Relaxed crystal structures

MgAl2GeP4 (I-42m), relaxed in r2SCAN:
{"group": "I-42m", "cell": {"a": 5.601, "c": 10.834}, "sites": [["Mg", "2a", 0, 0, 0], ["Ge", "2b", 0, 0, 0.5], ["Al", "4d", 0, 0.5, 0.25], ["P", "8i", 0.2645, 0.2645, 0.1287]]}

MgGa2GeP4 (I-42m), relaxed in r2SCAN:
{"group": "I-42m", "cell": {"a": 5.58, "c": 10.864}, "sites": [["Mg", "2a", 0, 0, 0], ["Ge", "2b", 0, 0, 0.5], ["Ga", "4d", 0, 0.5, 0.25], ["P", "8i", 0.2632, 0.2632, 0.128]]}

MgGa3GeP5 (I-42d), relaxed in r2SCAN:
{"group": "I-42d", "cell": {"a": 5.547, "c": 54.451}, "sites": [["Ga", "4a", 0, 0, 0], ["Ga", "4b", 0, 0, 0.5], ["Ga", "8c", 0, 0, 0.0998], ["Ga", "8c", 0, 0, 0.3991], ["Mg", "8c", 0, 0, 0.2007], ["Ge", "8c", 0, 0, 0.3006], ["P", "8d", 0.2413, 0.25, 0.125], ["P", "16e", 0.2649, 0.2655, 0.2256], ["P", "16e", 0.2599, 0.7433, 0.1742]]}

MgGa2GeP4 (Pc), relaxed in r2SCAN:
{"group": "Pn", "cell": {"a": 7.78, "b": 6.783, "c": 6.421, "beta": 90.03}, "sites": [["Ge", "2a", 0, 0.1641, 0.5], ["Mg", "2a", 0.2497, 0.3362, 0.0007], ["Ga", "2a", -0.0025, 0.842, -0.0003], ["Ga", "2a", 0.7476, 0.322, -0.0001], ["P", "2a", 0.9904, 0.1641, 0.8644], ["P", "2a", 0.0067, 0.8452, 0.3696], ["P", "2a", 0.2462, 0.3407, 0.3935], ["P", "2a", 0.7512, 0.3142, 0.3696]]}
